Relaxed surfaces of CuNi4Co3 (P4/mmm)

Miller indices refer to the conventional cell with roughly a = 2.5 Å, c = 14.0 Å. A slab's termination, or an adsorbate's site, needn't be the most stable one. Unless it was free, the lattice is the bulk crystal's, which may come from another functional.

A (001) slab (3 Co, 1 Cu and 4 Ni atoms, net moment 8.4 μB), relaxed in r2SCAN with the first 4 atoms held:
8
Lattice="2.4522 0 0 0 2.4522 0 0 0 26.5496" pbc="T T F"
Co 0 0 10.612
Ni 1.226 1.226 12.399
Co 0 0 14.184
Ni 1.226 1.226 15.97
Cu 0 0 7.105
Ni 1.226 1.226 8.887
Co 0 0 17.767
Ni 1.226 1.226 19.443

A (104) slab (18 Co, 6 Cu and 24 Ni atoms, net moment 50.2 μB), relaxed in r2SCAN:
48
Lattice="2.4522 0 0 0 17.2821 0 0 0 24.281" pbc="T T F"
Cu 0 11.738 7.023
Ni 1.226 9.517 7.069
Ni 1.226 13.955 7.091
Ni 1.226 0.941 7.158
Co 0 3.084 7.206
Ni 1.226 5.238 7.165
Co 0 7.385 7.162
Co 0 16.067 7.156
Co 0 1.673 9.142
Co 0 6.016 9.124
Ni 1.226 8.143 9.078
Cu 0 10.334 9.067
Ni 1.226 12.515 9.077
Co 0 14.625 9.08
Ni 1.226 16.799 9.122
Ni 1.226 3.846 9.166
Co 0 0.297 11.148
Ni 1.226 6.745 11.12
Cu 0 8.935 11.121
Ni 1.226 11.12 11.112
Co 0 13.234 11.075
Ni 1.226 15.404 11.112
Ni 1.226 2.465 11.171
Co 0 4.633 11.185
Co 0 11.838 13.096
Ni 1.226 14.007 13.11
Co 0 16.174 13.133
Ni 1.226 1.067 13.169
Co 0 3.237 13.206
Ni 1.226 5.351 13.169
Cu 0 7.536 13.16
Ni 1.226 9.727 13.161
Ni 1.226 12.626 15.115
Co 0 14.798 15.139
Co 0 1.846 15.201
Ni 1.226 3.956 15.204
Cu 0 6.138 15.214
Ni 1.226 8.328 15.203
Co 0 10.456 15.157
Ni 1.226 16.955 15.159
Co 0 0.405 17.125
Co 0 9.087 17.119
Ni 1.226 11.233 17.116
Co 0 13.388 17.075
Ni 1.226 15.53 17.123
Ni 1.226 2.517 17.19
Ni 1.226 6.955 17.212
Cu 0 4.734 17.258

A (103) slab (30 Co, 10 Cu and 40 Ni atoms, net moment 84.1 μB), relaxed in r2SCAN:
80
Lattice="2.4522 0 0 0 32.0363 0 0 0 25.0313" pbc="T T F"
Cu 0 31.972 7.093
Ni 1.226 13.698 7.32
Ni 1.226 29.818 7.385
Co 0 11.652 7.672
Co 0 27.748 7.75
Ni 1.226 9.551 7.944
Ni 1.226 25.639 8.006
Co 0 7.438 8.263
Co 0 23.52 8.298
Ni 1.226 5.316 8.482
Ni 1.226 21.391 8.482
Co 0 3.174 8.746
Co 0 19.254 8.73
Ni 1.226 1.094 8.9
Ni 1.226 17.159 8.896
Cu 0 14.966 9.056
Cu 0 30.923 9.26
Ni 1.226 12.731 9.455
Ni 1.226 28.744 9.561
Co 0 10.603 9.786
Co 0 26.649 9.863
Ni 1.226 8.458 10.11
Ni 1.226 24.506 10.163
Co 0 6.302 10.356
Co 0 22.35 10.37
Ni 1.226 4.156 10.604
Ni 1.226 20.203 10.597
Co 0 1.995 10.833
Co 0 18.035 10.796
Ni 1.226 15.935 11.045
Ni 1.226 31.954 11.158
Cu 0 13.782 11.343
Cu 0 29.783 11.474
Ni 1.226 11.594 11.654
Ni 1.226 27.607 11.765
Co 0 9.501 12.01
Co 0 25.524 12.09
Ni 1.226 7.352 12.273
Ni 1.226 23.369 12.3
Co 0 5.194 12.516
Co 0 21.212 12.516
Ni 1.226 19.055 12.731
Ni 1.226 3.035 12.758
Co 0 16.899 12.941
Co 0 0.886 13.022
Ni 1.226 14.816 13.266
Ni 1.226 30.829 13.377
Cu 0 12.64 13.557
Cu 0 28.641 13.689
Ni 1.226 10.469 13.873
Ni 1.226 26.489 13.987
Co 0 8.392 14.198
Co 0 24.388 14.235
Ni 1.226 6.232 14.427
Ni 1.226 22.22 14.435
Co 0 4.085 14.676
Co 0 20.074 14.661
Ni 1.226 1.93 14.921
Ni 1.226 17.917 14.868
Co 0 15.774 15.169
Co 0 31.821 15.246
Ni 1.226 13.679 15.47
Ni 1.226 29.692 15.577
Cu 0 11.501 15.771
Cu 0 27.458 15.975
Ni 1.226 9.293 16.131
Ni 1.226 25.264 16.135
Co 0 7.213 16.285
Co 0 23.169 16.302
Ni 1.226 5.071 16.55
Ni 1.226 21.033 16.549
Co 0 18.903 16.734
Co 0 2.949 16.769
Ni 1.226 16.784 17.025
Ni 1.226 0.837 17.087
Co 0 14.676 17.281
Co 0 30.771 17.359
Ni 1.226 12.605 17.646
Ni 1.226 28.726 17.712
Cu 0 10.452 17.939

A (102) slab (15 Co, 5 Cu and 20 Ni atoms, net moment 42 μB), relaxed in r2SCAN:
40
Lattice="2.4522 0 0 0 15.0504 0 0 0 25.7216" pbc="T T F"
Co 0 10.011 7.21
Ni 1.226 0.538 7.735
Ni 1.226 7.993 7.725
Cu 0 13.456 8.145
Co 0 5.94 8.334
Ni 1.226 11.373 8.729
Ni 1.226 3.854 8.836
Co 0 1.797 9.363
Co 0 9.308 9.4
Ni 1.226 14.766 9.929
Ni 1.226 7.218 10.022
Cu 0 12.647 10.505
Co 0 5.109 10.558
Ni 1.226 3.031 11.122
Ni 1.226 10.543 11.114
Co 0 0.938 11.66
Co 0 8.521 11.755
Ni 1.226 6.422 12.311
Ni 1.226 13.956 12.255
Co 0 4.329 12.861
Cu 0 11.854 12.861
Ni 1.226 2.236 13.411
Ni 1.226 9.752 13.467
Co 0 0.137 13.967
Co 0 7.72 14.061
Ni 1.226 5.627 14.599
Ni 1.226 13.166 14.607
Co 0 3.548 15.163
Cu 0 11.062 15.217
Ni 1.226 1.44 15.7
Ni 1.226 8.942 15.792
Co 0 14.4 16.322
Co 0 6.861 16.358
Ni 1.226 4.804 16.886
Ni 1.226 12.335 16.992
Co 0 2.718 17.387
Cu 0 10.253 17.576
Ni 1.226 0.665 17.997
Ni 1.226 8.12 17.987
Co 0 13.698 18.512
